Relaxed crystal structures

La3Ti2O4N3 (I-4m2), relaxed in HSE06:
{"group": "I-4m2", "cell": {"a": 3.913, "c": 20.628}, "sites": [["La", "2a", 0, 0, 0], ["La", "4e", 0, 0, 0.1818], ["Ti", "4e", 0, 0, 0.4073], ["O", "4e", 0, 0, 0.2958], ["O", "4f", 0, 0.5, 0.1045], ["N", "2b", 0, 0, 0.5], ["N", "4f", 0, 0.5, 0.5992]]}

NaLaTi2O6 (R32), relaxed in HSE06:
{"group": "R32", "cell": {"a": 5.449, "c": 13.304}, "sites": [["La", "3a", 0, 0, 0], ["Na", "3b", 0, 0, 0.5], ["Ti", "6c", 0, 0, 0.2494], ["O", "9d", 0.4457, 0, 0], ["O", "9e", 0.5502, 0, 0.5]]}

LaAgTi2O6 (R32), relaxed in HSE06:
{"group": "R32", "cell": {"a": 5.47, "c": 13.386}, "sites": [["La", "3a", 0, 0, 0], ["Ag", "3b", 0, 0, 0.5], ["Ti", "6c", 0, 0, 0.2497], ["O", "9d", 0.4468, 0, 0], ["O", "9e", 0.5451, 0, 0.5]]}

LiLaTi2O6 (R32), relaxed in HSE06:
{"group": "R32", "cell": {"a": 5.381, "c": 13.299}, "sites": [["La", "3a", 0, 0, 0], ["Li", "3b", 0, 0, 0.5], ["Ti", "6c", 0, 0, 0.2487], ["O", "9d", 0.4413, 0, 0], ["O", "9e", 0.5811, 0, 0.5]]}

KLaTi2O6 (I-42m), relaxed in HSE06:
{"group": "I-42m", "cell": {"a": 5.476, "c": 7.837}, "sites": [["La", "2a", 0, 0, 0], ["K", "2b", 0, 0, 0.5], ["Ti", "4d", 0, 0.5, 0.25], ["O", "4c", 0, 0.5, 0], ["O", "8i", 0.218, 0.218, 0.2378]]}

NaLaTi2O6 (I-42m), relaxed in HSE06:
{"group": "I-42m", "cell": {"a": 5.413, "c": 7.779}, "sites": [["La", "2a", 0, 0, 0], ["Na", "2b", 0, 0, 0.5], ["Ti", "4d", 0, 0.5, 0.25], ["O", "4c", 0, 0.5, 0], ["O", "8i", 0.2051, 0.2051, 0.2468]]}

La2MgTiO6 (I4/m), relaxed in HSE06:
{"group": "I4/m", "cell": {"a": 5.518, "c": 7.878}, "sites": [["La", "4d", 0, 0.5, 0.25], ["Mg", "2a", 0, 0, 0], ["Ti", "2b", 0, 0, 0.5], ["O", "4e", 0, 0, 0.2556], ["O", "8h", 0.3164, 0.198, 0]]}
